Relaxed structures from a DFT study of these cases:
- the reaction BuSH → SBu* + H* (by S-H scission, opening one of the surface's Si-N bonds; BuSH = butanethiol) on β-Si3N4(0001) with 6.0 OH and 6.0 NH per nm²
- the reaction OH* + BuSH → SBu* + H2O (BuSH = butanethiol) on β-Si3N4(0001) with 6.0 OH and 6.0 NH per nm²
- butanethiol adsorbed on β-Si3N4(0001) with 6.0 OH and 6.0 NH per nm²

They can include metastable forms and reference structures, such as a clean host or a free molecule. Learned potentials proposed many of the starting structures, and made any amorphous part.

A slab (C4H46N60O9SSi45), relaxed in r2SCAN+rVV10 with the first 60 atoms held:
165
Lattice="13.1581 0 0 -6.5791 11.3953 0 0 0 30" pbc="T T F"
H 10.907 0.976 6
H 6.859 1.361 6
H 1.971 1.461 6
H 4.328 4.775 6
H 0.28 5.159 6
H 8.55 5.26 6
H -2.251 8.573 6
H 6.859 8.958 6
H 1.971 9.058 6
H 4.546 1.866 6.36
H -0.657 2.727 6.36
H 9.268 3.005 6.359
H -2.033 5.664 6.36
H 5.922 6.525 6.36
H 2.69 6.803 6.359
H 4.546 9.463 6.36
H -0.657 10.323 6.36
H -3.89 10.602 6.359
N 8.772 0 7.197
Si 10.487 0.212 7.197
Si 7.731 1.378 7.197
Si 1.52 2.207 7.197
N -0.203 2.392 7.197
N 4.609 2.426 7.197
N 8.752 2.779 7.197
N 2.193 3.798 7.197
Si 3.908 4.011 7.197
Si 1.152 5.177 7.197
Si 8.099 6.006 7.197
N -1.97 6.225 7.197
N 6.376 6.19 7.197
N 2.173 6.577 7.197
N -4.386 7.597 7.197
Si -2.672 7.809 7.197
Si 7.731 8.975 7.197
Si 1.52 9.804 7.197
N -0.203 9.989 7.197
N 4.609 10.023 7.197
N -4.406 10.375 7.197
N 4.386 0 8.649
N 10.985 1.02 8.649
N 1.97 1.372 8.649
N 6.782 1.406 8.649
Si 5.059 1.591 8.649
Si -1.152 2.42 8.649
Si 9.251 3.586 8.649
N -2.193 3.798 8.649
N 4.406 4.818 8.649
N 0.203 5.205 8.649
N 8.549 5.171 8.649
Si -1.52 5.39 8.649
Si 5.427 6.218 8.649
Si 2.672 7.384 8.649
N 4.386 7.597 8.649
N -2.173 8.617 8.649
N 1.97 8.969 8.649
N 6.782 9.003 8.649
Si 5.059 9.188 8.649
Si -1.152 10.017 8.649
Si -3.908 11.183 8.649
Si 10.487 0.201 10.099
Si 7.739 1.39 10.096
Si 1.506 2.21 10.096
N -0.22 2.391 10.101
N 4.614 2.41 10.099
N 8.764 2.791 10.099
N 2.193 3.8 10.121
Si 3.914 3.999 10.099
Si 1.161 5.19 10.099
Si 8.084 6.007 10.098
N -1.966 6.204 10.102
N 6.358 6.2 10.1
N 2.19 6.588 10.099
N -4.386 7.597 10.121
Si -2.665 7.793 10.099
Si 7.739 8.988 10.099
Si 1.504 9.805 10.096
N -0.222 9.991 10.101
N 4.615 10.009 10.104
N -4.392 10.387 10.1
N 2.189 11.394 10.112
N 10.973 1.002 11.549
N 1.969 1.383 11.54
N 6.797 1.429 11.544
N 4.42 4.798 11.549
N 8.521 5.173 11.549
N 1.942 8.968 11.545
Si 5.078 1.588 11.56
Si -1.161 2.395 11.569
Si 9.246 3.601 11.562
N 0.222 5.227 11.551
Si -1.498 5.377 11.565
Si 5.415 6.212 11.563
Si 2.667 7.401 11.563
N -2.164 8.587 11.552
N 6.802 9.03 11.555
Si 5.081 9.197 11.573
Si -1.165 9.997 11.564
Si -3.908 11.203 11.559
N 10.965 3.792 11.663
N 4.388 7.607 11.669
N -2.189 11.393 11.663
N -0.14 2.391 12.935
Si 10.463 0.236 13.02
Si 7.728 1.355 13.008
Si 1.545 2.221 13.004
N 4.575 2.446 12.969
N 8.753 2.733 12.969
Si 3.899 4.024 13.017
Si 1.151 5.149 13.019
Si 8.115 6.016 13.014
N -2.011 6.235 12.97
N 6.413 6.226 12.968
N 2.182 6.526 12.964
Si -2.685 7.811 13.019
Si 7.737 8.958 13.019
Si 1.533 9.81 13.008
N -0.172 10.005 12.973
N 4.582 10.06 12.99
N -4.392 10.333 12.971
N -4.384 7.595 13.148
N 2.182 11.388 13.109
N 2.205 3.799 13.151
H 4.104 1.827 13.628
H 9.522 2.643 13.634
H -2.46 5.612 13.64
H 2.95 6.438 13.629
H 6.11 6.94 13.63
H 4.106 9.436 13.642
H -3.611 10.225 13.619
H -0.471 10.724 13.631
H -0.578 2.789 13.759
H 1.912 0.424 14.178
H 6.024 1.953 14.241
H 8.441 4.221 14.213
H 5.277 5.205 14.24
H 1.879 8.036 14.242
H -1.312 8.992 14.245
O 10.83 1.159 14.306
O 6.751 1.313 14.317
O 2.083 1.376 14.303
O 4.363 4.888 14.322
O 0.196 5.145 14.339
O 8.623 5.171 14.317
H -0.545 5.766 14.262
O -2.228 8.679 14.324
O 6.763 8.921 14.328
O 2.066 8.986 14.314
H 6.042 9.568 14.264
H 11.576 0.953 14.914
H 11.242 3.139 15.981
H -2.716 5.604 16.102
H 0.772 1.346 16.184
H -0.294 3.667 16.403
S -0.301 0.677 16.647
H -1.077 6.112 16.554
C -1.246 3.33 16.827
C -2.029 5.741 16.94
C -1.034 2.045 17.61
H -2.451 6.517 17.58
C -1.831 4.436 17.702
H 11.176 1.643 17.973
H 10.37 4.101 18.117
H -0.397 2.217 18.479
H -1.167 4.605 18.557

A slab (C4H46N60O9SSi45), relaxed in r2SCAN+rVV10 with the first 60 atoms held:
165
Lattice="13.1581 0 0 -6.5791 11.3953 0 0 0 30" pbc="T T F"
H 10.907 0.976 6
H 6.859 1.361 6
H 1.971 1.461 6
H 4.328 4.775 6
H 0.28 5.159 6
H 8.55 5.26 6
H -2.251 8.573 6
H 6.859 8.958 6
H 1.971 9.058 6
H 4.546 1.866 6.36
H -0.657 2.727 6.36
H 9.268 3.005 6.359
H -2.033 5.664 6.36
H 5.922 6.525 6.36
H 2.69 6.803 6.359
H 4.546 9.463 6.36
H -0.657 10.323 6.36
H -3.89 10.602 6.359
N 8.772 0 7.197
Si 10.487 0.212 7.197
Si 7.731 1.378 7.197
Si 1.52 2.207 7.197
N -0.203 2.392 7.197
N 4.609 2.426 7.197
N 8.752 2.779 7.197
N 2.193 3.798 7.197
Si 3.908 4.011 7.197
Si 1.152 5.177 7.197
Si 8.099 6.006 7.197
N -1.97 6.225 7.197
N 6.376 6.19 7.197
N 2.173 6.577 7.197
N -4.386 7.597 7.197
Si -2.672 7.809 7.197
Si 7.731 8.975 7.197
Si 1.52 9.804 7.197
N -0.203 9.989 7.197
N 4.609 10.023 7.197
N -4.406 10.375 7.197
N 4.386 0 8.649
N 10.985 1.02 8.649
N 1.97 1.372 8.649
N 6.782 1.406 8.649
Si 5.059 1.591 8.649
Si -1.152 2.42 8.649
Si 9.251 3.586 8.649
N -2.193 3.798 8.649
N 4.406 4.818 8.649
N 0.203 5.205 8.649
N 8.549 5.171 8.649
Si -1.52 5.39 8.649
Si 5.427 6.218 8.649
Si 2.672 7.384 8.649
N 4.386 7.597 8.649
N -2.173 8.617 8.649
N 1.97 8.969 8.649
N 6.782 9.003 8.649
Si 5.059 9.188 8.649
Si -1.152 10.017 8.649
Si -3.908 11.183 8.649
Si 10.493 0.198 10.096
Si 7.74 1.387 10.1
Si 1.504 2.209 10.098
N -0.222 2.4 10.099
N 4.617 2.411 10.1
N 8.762 2.792 10.103
N 2.191 3.798 10.12
Si 3.912 3.998 10.097
Si 1.16 5.189 10.098
Si 8.083 6.008 10.099
N -1.968 6.206 10.1
N 6.358 6.197 10.1
N 2.185 6.589 10.099
N -4.386 7.598 10.121
Si -2.666 7.796 10.098
Si 7.741 8.989 10.099
Si 1.506 9.806 10.096
N -0.22 9.994 10.099
N 4.616 10.006 10.101
N -4.391 10.389 10.101
N 2.195 11.394 10.112
N 10.997 0.996 11.545
N 1.941 1.376 11.549
N 4.4 4.808 11.543
N 0.216 5.225 11.549
N -2.162 8.593 11.549
N 1.945 8.971 11.545
N 6.803 1.414 11.553
Si 5.084 1.593 11.566
Si -1.166 2.408 11.561
Si 9.235 3.603 11.57
N 8.52 5.177 11.552
Si -1.505 5.383 11.563
Si 5.412 6.206 11.563
Si 2.665 7.402 11.562
N 6.801 9.027 11.552
Si 5.08 9.186 11.565
Si -1.162 10.004 11.563
Si -3.908 11.206 11.564
N 4.39 0.003 11.666
N 10.957 3.797 11.668
N 4.386 7.6 11.665
N 4.582 2.476 12.94
Si 10.472 0.223 13.01
Si 7.722 1.354 13.026
Si 1.54 2.221 13.014
N -0.166 2.426 12.963
N 8.737 2.74 12.985
Si 3.89 4.028 13.01
Si 1.146 5.16 13.017
Si 8.114 6.021 13.018
N -2.013 6.242 12.969
N 6.412 6.22 12.967
N 2.169 6.538 12.97
Si -2.685 7.819 13.015
Si 7.733 8.96 13.018
Si 1.542 9.815 13.009
N -0.164 10.007 12.97
N 4.576 10.044 12.973
N -4.397 10.335 12.972
N 2.2 11.394 13.116
N 2.19 3.804 13.152
N -4.383 7.602 13.15
H 9.512 2.64 13.642
H -0.472 3.137 13.627
H -2.479 5.622 13.631
H 2.94 6.443 13.631
H 6.097 6.921 13.638
H 4.104 9.425 13.633
H -3.62 10.237 13.626
H -0.461 10.726 13.631
H 4.344 1.888 13.732
H 1.852 0.428 14.22
H 11.84 1.409 14.238
H 8.447 4.243 14.246
H -1.297 9.003 14.213
H 6.023 9.562 14.244
O 10.923 1.097 14.313
O 2.021 1.38 14.327
O 4.324 4.905 14.319
O 0.168 5.122 14.323
H 5.254 5.177 14.285
O 8.637 5.193 14.324
H -0.558 5.762 14.252
H 1.874 8.043 14.251
O -2.211 8.686 14.315
O 6.755 8.928 14.325
O 2.07 8.992 14.317
O 6.795 1.198 14.351
H 6.212 1.879 14.727
H 4.161 0.129 15.381
H 3.539 2.657 15.982
H -4.085 9.779 15.964
C 4.252 0.428 16.43
S 4.69 2.197 16.503
H 2.173 0.718 16.845
H -1.455 11.304 16.836
C -3.981 10.01 17.029
C 2.988 0.08 17.199
H -3.169 9.37 17.389
H 7.053 10.269 17.362
H 7.618 8.618 17.607
C -5.278 9.667 17.747
H 3.133 0.315 18.258
H -5.199 9.857 18.819

A slab (C4H46N60O9SSi45), relaxed in r2SCAN+rVV10 with the first 60 atoms held:
165
Lattice="13.1581 0 0 -6.5791 11.3953 0 0 0 30" pbc="T T F"
H 10.907 0.976 6
H 6.859 1.361 6
H 1.971 1.461 6
H 4.328 4.775 6
H 0.28 5.159 6
H 8.55 5.26 6
H -2.251 8.573 6
H 6.859 8.958 6
H 1.971 9.058 6
H 4.546 1.866 6.36
H -0.657 2.727 6.36
H 9.268 3.005 6.359
H -2.033 5.664 6.36
H 5.922 6.525 6.36
H 2.69 6.803 6.359
H 4.546 9.463 6.36
H -0.657 10.323 6.36
H -3.89 10.602 6.359
N 8.772 0 7.197
Si 10.487 0.212 7.197
Si 7.731 1.378 7.197
Si 1.52 2.207 7.197
N -0.203 2.392 7.197
N 4.609 2.426 7.197
N 8.752 2.779 7.197
N 2.193 3.798 7.197
Si 3.908 4.011 7.197
Si 1.152 5.177 7.197
Si 8.099 6.006 7.197
N -1.97 6.225 7.197
N 6.376 6.19 7.197
N 2.173 6.577 7.197
N -4.386 7.597 7.197
Si -2.672 7.809 7.197
Si 7.731 8.975 7.197
Si 1.52 9.804 7.197
N -0.203 9.989 7.197
N 4.609 10.023 7.197
N -4.406 10.375 7.197
N 4.386 0 8.649
N 10.985 1.02 8.649
N 1.97 1.372 8.649
N 6.782 1.406 8.649
Si 5.059 1.591 8.649
Si -1.152 2.42 8.649
Si 9.251 3.586 8.649
N -2.193 3.798 8.649
N 4.406 4.818 8.649
N 0.203 5.205 8.649
N 8.549 5.171 8.649
Si -1.52 5.39 8.649
Si 5.427 6.218 8.649
Si 2.672 7.384 8.649
N 4.386 7.597 8.649
N -2.173 8.617 8.649
N 1.97 8.969 8.649
N 6.782 9.003 8.649
Si 5.059 9.188 8.649
Si -1.152 10.017 8.649
Si -3.908 11.183 8.649
N 8.773 0.003 10.119
Si 10.493 0.2 10.099
Si 7.739 1.391 10.101
Si 1.505 2.209 10.099
N -0.22 2.402 10.1
N 4.613 2.405 10.102
N 8.768 2.789 10.098
N 2.193 3.798 10.123
Si 3.915 3.993 10.099
Si 1.162 5.191 10.097
Si 8.082 6.006 10.096
N -1.967 6.21 10.102
N 6.357 6.192 10.1
N 2.187 6.59 10.099
N 8.767 7.595 10.115
Si -2.673 7.799 10.099
Si 7.738 8.988 10.097
Si 1.508 9.808 10.097
N -0.219 9.988 10.1
N 4.617 10.008 10.099
N -4.396 10.388 10.099
N 11.001 0.998 11.548
N 8.519 5.168 11.545
N 1.976 8.986 11.54
N 6.799 9.023 11.548
N 1.94 1.374 11.552
N 6.801 1.43 11.553
Si 5.081 1.578 11.567
Si -1.164 2.411 11.562
Si 9.244 3.598 11.563
N 4.416 4.789 11.551
N 0.22 5.233 11.55
Si -1.501 5.393 11.565
Si 5.411 6.2 11.561
Si 2.67 7.409 11.559
N -2.186 8.598 11.552
Si 5.079 9.185 11.562
Si -1.159 9.994 11.569
Si -3.911 11.198 11.563
N -2.193 3.805 11.668
N 4.39 7.596 11.66
N -2.194 11.389 11.659
N -0.135 9.99 12.926
Si 10.479 0.224 13.017
Si 7.726 1.346 13.028
Si 1.537 2.217 13.017
N -0.166 2.429 12.969
N 4.565 2.438 12.97
N 8.762 2.726 12.969
Si 3.894 4.015 13.019
Si 1.162 5.162 13.01
Si 8.103 6.008 13.005
N -2.007 6.247 12.991
N 6.402 6.212 12.971
N 2.188 6.533 12.963
Si -2.69 7.832 13.021
Si 7.731 8.949 13.012
Si 1.546 9.816 13.012
N 4.579 10.042 12.973
N -4.401 10.325 12.97
N 8.787 0.001 13.148
N 8.765 7.582 13.129
N 2.194 3.799 13.153
H 4.119 1.815 13.642
H 9.538 2.624 13.623
H -0.469 3.147 13.628
H -2.523 5.616 13.607
H 2.957 6.449 13.627
H 6.105 6.936 13.625
H 4.099 9.423 13.628
H -3.639 10.252 13.643
H -0.597 10.282 13.778
H -0.606 5.741 14.119
H 1.858 0.433 14.24
H 11.862 1.418 14.216
H 8.457 4.205 14.184
H 5.268 5.203 14.232
H 6.019 9.543 14.233
O 10.95 1.096 14.315
O 2.047 1.382 14.323
O 6.773 1.352 14.346
H 6.039 1.979 14.263
O 4.355 4.883 14.321
O 0.155 5.152 14.299
O 8.621 5.159 14.304
H 1.854 8.046 14.257
O -2.262 8.76 14.287
O 6.752 8.909 14.319
O 2.072 8.989 14.32
H -1.747 8.38 15.035
H 10.737 4.032 15.716
H -3.101 6.475 15.824
H -0.383 6.345 16.216
H -0.981 4.276 16.691
C -2.052 4.056 16.751
C -2.716 6.529 16.843
S -1.067 7.326 16.833
H 11.422 1.905 16.86
H 9.843 2.429 17.429
C 10.903 2.695 17.403
H -3.335 7.25 17.379
C -2.777 5.163 17.506
H 9.321 4.897 17.586
H 11.272 2.7 18.431
H -2.389 5.228 18.528

A slab (C4H46N60O9SSi45), relaxed in r2SCAN+rVV10 with the first 60 atoms held:
165
Lattice="13.1581 0 0 -6.5791 11.3953 0 0 0 30" pbc="T T F"
H 10.907 0.976 6
H 6.859 1.361 6
H 1.971 1.461 6
H 4.328 4.775 6
H 0.28 5.159 6
H 8.55 5.26 6
H -2.251 8.573 6
H 6.859 8.958 6
H 1.971 9.058 6
H 4.546 1.866 6.36
H -0.657 2.727 6.36
H 9.268 3.005 6.359
H -2.033 5.664 6.36
H 5.922 6.525 6.36
H 2.69 6.803 6.359
H 4.546 9.463 6.36
H -0.657 10.323 6.36
H -3.89 10.602 6.359
N 8.772 0 7.197
Si 10.487 0.212 7.197
Si 7.731 1.378 7.197
Si 1.52 2.207 7.197
N -0.203 2.392 7.197
N 4.609 2.426 7.197
N 8.752 2.779 7.197
N 2.193 3.798 7.197
Si 3.908 4.011 7.197
Si 1.152 5.177 7.197
Si 8.099 6.006 7.197
N -1.97 6.225 7.197
N 6.376 6.19 7.197
N 2.173 6.577 7.197
N -4.386 7.597 7.197
Si -2.672 7.809 7.197
Si 7.731 8.975 7.197
Si 1.52 9.804 7.197
N -0.203 9.989 7.197
N 4.609 10.023 7.197
N -4.406 10.375 7.197
N 4.386 0 8.649
N 10.985 1.02 8.649
N 1.97 1.372 8.649
N 6.782 1.406 8.649
Si 5.059 1.591 8.649
Si -1.152 2.42 8.649
Si 9.251 3.586 8.649
N -2.193 3.798 8.649
N 4.406 4.818 8.649
N 0.203 5.205 8.649
N 8.549 5.171 8.649
Si -1.52 5.39 8.649
Si 5.427 6.218 8.649
Si 2.672 7.384 8.649
N 4.386 7.597 8.649
N -2.173 8.617 8.649
N 1.97 8.969 8.649
N 6.782 9.003 8.649
Si 5.059 9.188 8.649
Si -1.152 10.017 8.649
Si -3.908 11.183 8.649
N 8.772 -0.001 10.118
Si 10.492 0.197 10.097
Si 7.739 1.389 10.099
Si 1.505 2.209 10.099
N -0.22 2.397 10.097
N 4.616 2.409 10.102
N 8.763 2.791 10.098
N 2.193 3.798 10.119
Si 3.914 3.996 10.1
Si 1.162 5.189 10.098
Si 8.082 6.009 10.098
N -1.967 6.208 10.097
N 6.356 6.196 10.101
N 2.187 6.59 10.1
N -4.386 7.598 10.121
Si -2.666 7.796 10.099
Si 7.741 8.99 10.099
Si 1.504 9.806 10.098
N -0.221 9.993 10.1
N 4.615 10.004 10.101
N -4.392 10.389 10.101
N 10.997 0.993 11.547
N 0.22 5.228 11.548
N 8.519 5.176 11.55
N 1.939 1.376 11.552
N 6.803 1.426 11.553
Si 5.081 1.59 11.568
Si -1.169 2.407 11.556
Si 9.242 3.607 11.559
N 10.961 3.798 11.649
N 4.411 4.793 11.552
Si -1.501 5.382 11.556
Si 5.412 6.201 11.565
Si 2.665 7.404 11.564
N -2.162 8.59 11.552
N 1.941 8.974 11.551
N 6.804 9.03 11.554
Si 5.082 9.184 11.565
Si -1.165 10.003 11.565
Si -3.909 11.205 11.565
N 4.389 0.002 11.655
N 4.387 7.598 11.665
Si 10.474 0.222 13.015
Si 7.739 1.362 13.017
Si 1.523 2.221 13.016
N -0.178 2.434 12.96
N 4.574 2.448 12.97
N 8.761 2.738 12.967
Si 3.888 4.016 13.021
Si 1.149 5.16 13.017
Si 8.114 6.017 13.018
N -2.02 6.228 12.96
N 6.411 6.216 12.971
N 2.177 6.535 12.971
Si -2.682 7.808 13.017
Si 7.741 8.961 13.019
Si 1.533 9.818 13.017
N -0.169 10.019 12.971
N 4.573 10.041 12.973
N -4.386 10.333 12.975
N 8.778 0 13.139
N 2.188 3.799 13.149
N -4.384 7.597 13.151
H 9.531 2.649 13.63
H -0.484 3.149 13.62
H -2.483 5.607 13.624
H 2.948 6.438 13.632
H 6.102 6.926 13.634
H 4.099 9.421 13.63
H -3.617 10.268 13.646
H -0.498 10.711 13.647
H 4.184 1.822 13.675
H 1.858 0.419 14.195
H 11.849 1.411 14.233
H -0.564 5.764 14.237
H 1.869 8.038 14.246
H 6.019 9.565 14.225
O 10.935 1.092 14.317
O 6.802 1.318 14.348
O 1.984 1.375 14.328
H 8.445 4.238 14.251
O 4.337 4.892 14.323
O 0.165 5.127 14.318
H 5.258 5.19 14.262
O 8.636 5.187 14.323
O -2.207 8.636 14.332
O 6.754 8.935 14.32
H -1.312 9 14.252
O 2.057 8.987 14.322
H 6.084 1.964 14.362
H -4.116 9.515 15.864
S 4.376 0.39 15.981
H 7.518 7.617 16.583
H -1.23 11.059 16.557
H 2.164 0.474 16.723
C -3.931 9.764 16.911
C -3.583 11.237 17.039
H -3.07 9.156 17.21
H 7.145 9.965 17.4
C 7.693 7.892 17.625
C -5.152 9.378 17.739
H 8.525 7.288 17.993
H 3.231 0.108 18.07
H 6.805 7.624 18.201
H -4.987 9.648 18.788

A slab (C4H46N60O9SSi45), relaxed in r2SCAN+rVV10 with the first 60 atoms held:
165
Lattice="13.1581 0 0 -6.5791 11.3953 0 0 0 30" pbc="T T F"
H 10.907 0.976 6
H 6.859 1.361 6
H 1.971 1.461 6
H 4.328 4.775 6
H 0.28 5.159 6
H 8.55 5.26 6
H -2.251 8.573 6
H 6.859 8.958 6
H 1.971 9.058 6
H 4.546 1.866 6.36
H -0.657 2.727 6.36
H 9.268 3.005 6.359
H -2.033 5.664 6.36
H 5.922 6.525 6.36
H 2.69 6.803 6.359
H 4.546 9.463 6.36
H -0.657 10.323 6.36
H -3.89 10.602 6.359
N 8.772 0 7.197
Si 10.487 0.212 7.197
Si 7.731 1.378 7.197
Si 1.52 2.207 7.197
N -0.203 2.392 7.197
N 4.609 2.426 7.197
N 8.752 2.779 7.197
N 2.193 3.798 7.197
Si 3.908 4.011 7.197
Si 1.152 5.177 7.197
Si 8.099 6.006 7.197
N -1.97 6.225 7.197
N 6.376 6.19 7.197
N 2.173 6.577 7.197
N -4.386 7.597 7.197
Si -2.672 7.809 7.197
Si 7.731 8.975 7.197
Si 1.52 9.804 7.197
N -0.203 9.989 7.197
N 4.609 10.023 7.197
N -4.406 10.375 7.197
N 4.386 0 8.649
N 10.985 1.02 8.649
N 1.97 1.372 8.649
N 6.782 1.406 8.649
Si 5.059 1.591 8.649
Si -1.152 2.42 8.649
Si 9.251 3.586 8.649
N -2.193 3.798 8.649
N 4.406 4.818 8.649
N 0.203 5.205 8.649
N 8.549 5.171 8.649
Si -1.52 5.39 8.649
Si 5.427 6.218 8.649
Si 2.672 7.384 8.649
N 4.386 7.597 8.649
N -2.173 8.617 8.649
N 1.97 8.969 8.649
N 6.782 9.003 8.649
Si 5.059 9.188 8.649
Si -1.152 10.017 8.649
Si -3.908 11.183 8.649
N 8.772 -0.001 10.119
Si 10.492 0.197 10.098
Si 7.739 1.39 10.098
Si 1.505 2.209 10.099
N -0.22 2.395 10.099
N 4.614 2.409 10.1
N 8.764 2.79 10.098
N 2.193 3.798 10.118
Si 3.914 3.996 10.097
Si 1.162 5.19 10.097
Si 8.083 6.009 10.098
N -1.967 6.207 10.097
N 6.357 6.196 10.101
N 2.187 6.591 10.101
N -4.386 7.597 10.119
Si -2.666 7.796 10.098
Si 7.74 8.989 10.099
Si 1.503 9.806 10.099
N -0.222 9.994 10.102
N 4.614 10.004 10.101
N -4.394 10.39 10.102
N 10.996 0.991 11.549
N 4.416 4.792 11.549
N 0.22 5.226 11.546
N 8.519 5.173 11.548
N 1.941 1.378 11.554
N 6.8 1.43 11.551
Si 5.079 1.587 11.564
Si -1.167 2.403 11.56
Si 9.245 3.605 11.559
Si -1.501 5.381 11.556
Si 5.413 6.203 11.564
Si 2.662 7.406 11.565
N -2.162 8.589 11.552
N 1.938 8.975 11.554
N 6.802 9.024 11.553
Si 5.082 9.184 11.566
Si -1.168 10.004 11.566
Si -3.915 11.203 11.568
N 4.384 0.002 11.656
N 10.965 3.796 11.652
N 4.385 7.597 11.665
Si 10.47 0.221 13.016
Si 7.737 1.364 13.015
Si 1.528 2.22 13.018
N -0.174 2.422 12.967
N 4.566 2.442 12.97
N 8.767 2.734 12.963
Si 3.885 4.018 13.013
Si 1.148 5.16 13.014
Si 8.115 6.012 13.017
N -2.016 6.229 12.96
N 6.409 6.215 12.973
N 2.172 6.536 12.971
Si -2.687 7.806 13.014
Si 7.739 8.958 13.02
Si 1.527 9.819 13.021
N -0.176 10.024 12.976
N 4.568 10.04 12.971
N -4.396 10.331 12.972
N 8.773 0.001 13.144
N 2.188 3.801 13.14
N 8.772 7.592 13.144
H 4.12 1.809 13.636
H 9.534 2.647 13.629
H -0.482 3.133 13.63
H -2.479 5.607 13.623
H 2.943 6.44 13.632
H 6.113 6.939 13.628
H 4.104 9.419 13.634
H -3.646 10.289 13.663
H -0.507 10.709 13.659
H 11.844 1.397 14.249
H 5.252 5.222 14.225
H -0.56 5.76 14.246
H 1.86 8.038 14.246
H -1.31 8.997 14.219
H 1.867 0.476 14.34
O 10.926 1.089 14.321
O 6.781 1.345 14.333
O 2.04 1.427 14.345
H 6.027 1.95 14.26
H 8.443 4.237 14.26
O 4.338 4.9 14.312
O 0.168 5.122 14.32
O 8.642 5.185 14.321
O -2.204 8.633 14.33
O 6.754 8.911 14.322
O 2.048 8.987 14.325
H 6.032 9.556 14.255
H 4.333 2.592 15.752
H 6.445 3.971 15.83
S -2.346 11.154 16.093
H -1.577 10.12 16.465
H 6.125 1.081 16.729
C 4.4 2.389 16.825
C 6.504 3.835 16.913
C 5.088 1.053 17.058
H 7.203 3.018 17.101
H 3.367 2.331 17.18
H 6.938 4.743 17.333
H 4.498 4.45 17.37
C 5.121 3.56 17.492
H 5.05 0.785 18.115
H 5.197 3.379 18.57

A slab (C4H46N60O9SSi45), relaxed in r2SCAN+rVV10 with the first 60 atoms held:
165
Lattice="13.1581 0 0 -6.5791 11.3953 0 0 0 30" pbc="T T F"
H 10.907 0.976 6
H 6.859 1.361 6
H 1.971 1.461 6
H 4.328 4.775 6
H 0.28 5.159 6
H 8.55 5.26 6
H -2.251 8.573 6
H 6.859 8.958 6
H 1.971 9.058 6
H 4.546 1.866 6.36
H -0.657 2.727 6.36
H 9.268 3.005 6.359
H -2.033 5.664 6.36
H 5.922 6.525 6.36
H 2.69 6.803 6.359
H 4.546 9.463 6.36
H -0.657 10.323 6.36
H -3.89 10.602 6.359
N 8.772 0 7.197
Si 10.487 0.212 7.197
Si 7.731 1.378 7.197
Si 1.52 2.207 7.197
N -0.203 2.392 7.197
N 4.609 2.426 7.197
N 8.752 2.779 7.197
N 2.193 3.798 7.197
Si 3.908 4.011 7.197
Si 1.152 5.177 7.197
Si 8.099 6.006 7.197
N -1.97 6.225 7.197
N 6.376 6.19 7.197
N 2.173 6.577 7.197
N -4.386 7.597 7.197
Si -2.672 7.809 7.197
Si 7.731 8.975 7.197
Si 1.52 9.804 7.197
N -0.203 9.989 7.197
N 4.609 10.023 7.197
N -4.406 10.375 7.197
N 4.386 0 8.649
N 10.985 1.02 8.649
N 1.97 1.372 8.649
N 6.782 1.406 8.649
Si 5.059 1.591 8.649
Si -1.152 2.42 8.649
Si 9.251 3.586 8.649
N -2.193 3.798 8.649
N 4.406 4.818 8.649
N 0.203 5.205 8.649
N 8.549 5.171 8.649
Si -1.52 5.39 8.649
Si 5.427 6.218 8.649
Si 2.672 7.384 8.649
N 4.386 7.597 8.649
N -2.173 8.617 8.649
N 1.97 8.969 8.649
N 6.782 9.003 8.649
Si 5.059 9.188 8.649
Si -1.152 10.017 8.649
Si -3.908 11.183 8.649
N 8.772 0.002 10.12
Si 10.492 0.2 10.099
Si 7.739 1.392 10.099
Si 1.505 2.21 10.097
N -0.221 2.4 10.099
N 4.613 2.406 10.102
N 8.767 2.791 10.1
N 2.194 3.798 10.12
Si 3.915 3.995 10.099
Si 1.161 5.189 10.098
Si 8.083 6.008 10.097
N -1.964 6.209 10.102
N 6.358 6.194 10.1
N 2.188 6.589 10.1
N 8.77 7.596 10.114
Si -2.669 7.797 10.1
Si 7.739 8.987 10.097
Si 1.506 9.808 10.096
N -0.22 9.99 10.099
N 4.614 10.007 10.099
N -4.394 10.388 10.099
N 10.998 0.999 11.549
N 1.944 1.375 11.547
N 8.521 5.172 11.547
N 1.964 8.979 11.54
N 6.797 9.025 11.546
N 6.8 1.429 11.552
Si 5.079 1.581 11.566
Si -1.165 2.411 11.562
Si 9.245 3.604 11.563
N 4.418 4.79 11.552
N 0.222 5.227 11.551
Si -1.498 5.394 11.569
Si 5.415 6.201 11.564
Si 2.668 7.404 11.562
N -2.175 8.595 11.553
Si 5.078 9.185 11.562
Si -1.161 9.995 11.566
Si -3.912 11.199 11.563
N -2.192 3.805 11.667
N 4.389 7.596 11.664
N -2.193 11.39 11.666
N -0.145 9.99 12.94
Si 10.477 0.225 13.016
Si 7.731 1.353 13.019
Si 1.537 2.219 13.01
N -0.166 2.424 12.967
N 4.571 2.439 12.974
N 8.759 2.731 12.967
Si 3.894 4.017 13.019
Si 1.157 5.159 13.016
Si 8.115 6.015 13.011
N 6.41 6.211 12.973
N -1.998 6.255 12.982
N 2.178 6.534 12.967
Si -2.688 7.828 13.025
Si 7.729 8.953 13.01
Si 1.546 9.814 13.006
N 4.576 10.045 12.97
N -4.408 10.333 12.971
N 8.781 0.001 13.147
N 2.196 3.797 13.145
N 8.767 7.594 13.119
H 4.104 1.816 13.634
H 9.529 2.641 13.63
H -0.47 3.137 13.63
H -2.469 5.633 13.64
H 2.94 6.458 13.639
H 6.108 6.927 13.633
H 4.107 9.425 13.63
H -3.635 10.231 13.629
H -0.531 10.508 13.725
H 1.872 0.43 14.22
H 11.852 1.401 14.249
H 6.025 1.955 14.247
H 8.457 4.238 14.24
H 5.268 5.196 14.246
H 6.027 9.551 14.248
O 10.935 1.092 14.322
O 6.768 1.336 14.337
O 2.053 1.381 14.313
O 4.353 4.881 14.326
O 0.18 5.117 14.324
O 8.646 5.188 14.315
H -0.544 5.76 14.252
H 1.859 8.065 14.298
O 6.753 8.91 14.319
O 2.1 9.003 14.315
O -2.347 8.701 14.353
H -1.448 8.859 14.697
H -2.472 11.1 15.561
H 0.456 10.691 16.134
H -4.854 10.563 16.263
H 5.088 0.815 16.508
S -0.134 9.529 16.466
C 4.353 0.008 16.586
H 2.772 1.434 16.781
C 3.092 0.519 17.283
C -1.588 10.23 17.312
C -4.634 10.91 17.276
H -2.279 9.389 17.386
H -5.546 11.354 17.678
H -4.413 10.025 17.875
H 3.338 0.796 18.314
H -1.301 10.515 18.326
